Relaxed crystal structures

RbCuZrSeS2 (Cmcm), relaxed in HSE06:
{"group": "Cmcm", "cell": {"a": 3.801, "b": 15.214, "c": 10.063}, "sites": [["Rb", "4c", 0, 0.7557, 0.25], ["Cu", "4c", 0, 0.4682, 0.25], ["Zr", "4a", 0, 0, 0], ["Se", "4c", 0, 0.0695, 0.25], ["S", "8f", 0, 0.3903, 0.0553]]}

RbCuHfS3 (Cmcm), relaxed in HSE06:
{"group": "Cmcm", "cell": {"a": 3.75, "b": 14.831, "c": 9.793}, "sites": [["Rb", "4c", 0, 0.7431, 0.25], ["Cu", "4c", 0, 0.464, 0.25], ["Hf", "4a", 0, 0, 0], ["S", "4c", 0, 0.0576, 0.25], ["S", "8f", 0, 0.3855, 0.0482]]}

RbCu2NbSe2S2 (Ama2), relaxed in HSE06:
{"group": "Ama2", "cell": {"a": 7.758, "b": 19.185, "c": 5.673}, "sites": [["Rb", "4b", 0.25, 0.3139, 0.74], ["Cu", "4a", 0, 0, -0.0059], ["Cu", "4b", 0.25, 0.1029, 0.4915], ["Nb", "4b", 0.25, 0.1081, -0.0015], ["S", "4b", 0.25, 0.0083, 0.2267], ["S", "4b", 0.25, 0.2009, 0.244], ["Se", "8c", 0.9963, 0.1065, 0.7515]]}

BaCu2GeSe2S2 (P3121), relaxed in HSE06:
{"group": "P3_121", "cell": {"a": 6.419, "c": 15.885}, "sites": [["Ba", "3a", 0.4374, 0, "1/3"], ["Ge", "3b", 0.3012, 0, "5/6"], ["Cu", "6c", 0.662, 0.5786, 0.2518], ["S", "6c", 0.9629, 0.4871, 0.2796], ["Se", "6c", 0.6665, 0.9056, 0.1642]]}

RbCuThSeS2 (Cmcm), relaxed in HSE06:
{"group": "Cmcm", "cell": {"a": 4.136, "b": 15.113, "c": 10.826}, "sites": [["Rb", "4c", 0, 0.7553, 0.25], ["Cu", "4c", 0, 0.4735, 0.25], ["Th", "4a", 0, 0, 0], ["Se", "4c", 0, 0.0716, 0.25], ["S", "8f", 0, 0.3878, 0.0706]]}

RbCu2PaS4 (C2/m), relaxed in HSE06:
{"group": "C2/m", "cell": {"a": 13.872, "b": 3.985, "c": 9.436, "beta": 130.95}, "sites": [["Rb", "2c", 0, 0, 0.5], ["Pa", "2a", 0, 0, 0], ["Cu", "4i", 0.3208, 0, 0.0093], ["S", "4i", 0.243, 0, 0.1717], ["S", "4i", 0.5411, 0, 0.2226]]}

CsCu2PaS4 (C2/m), relaxed in HSE06:
{"group": "C2/m", "cell": {"a": 13.913, "b": 4, "c": 9.73, "beta": 129.65}, "sites": [["Cs", "2c", 0, 0, 0.5], ["Pa", "2a", 0, 0, 0], ["Cu", "4i", 0.3215, 0, 0.0099], ["S", "4i", 0.2382, 0, 0.1609], ["S", "4i", 0.5373, 0, 0.2119]]}

CsCu2TaS4 (C2/m), relaxed in HSE06:
{"group": "C2/m", "cell": {"a": 13.375, "b": 3.678, "c": 9.537, "beta": 127.85}, "sites": [["Cs", "2c", 0, 0, 0.5], ["Ta", "2a", 0, 0, 0], ["Cu", "4i", 0.3266, 0, 0.0173], ["S", "4i", 0.2314, 0, 0.1656], ["S", "4i", 0.5405, 0, 0.2079]]}
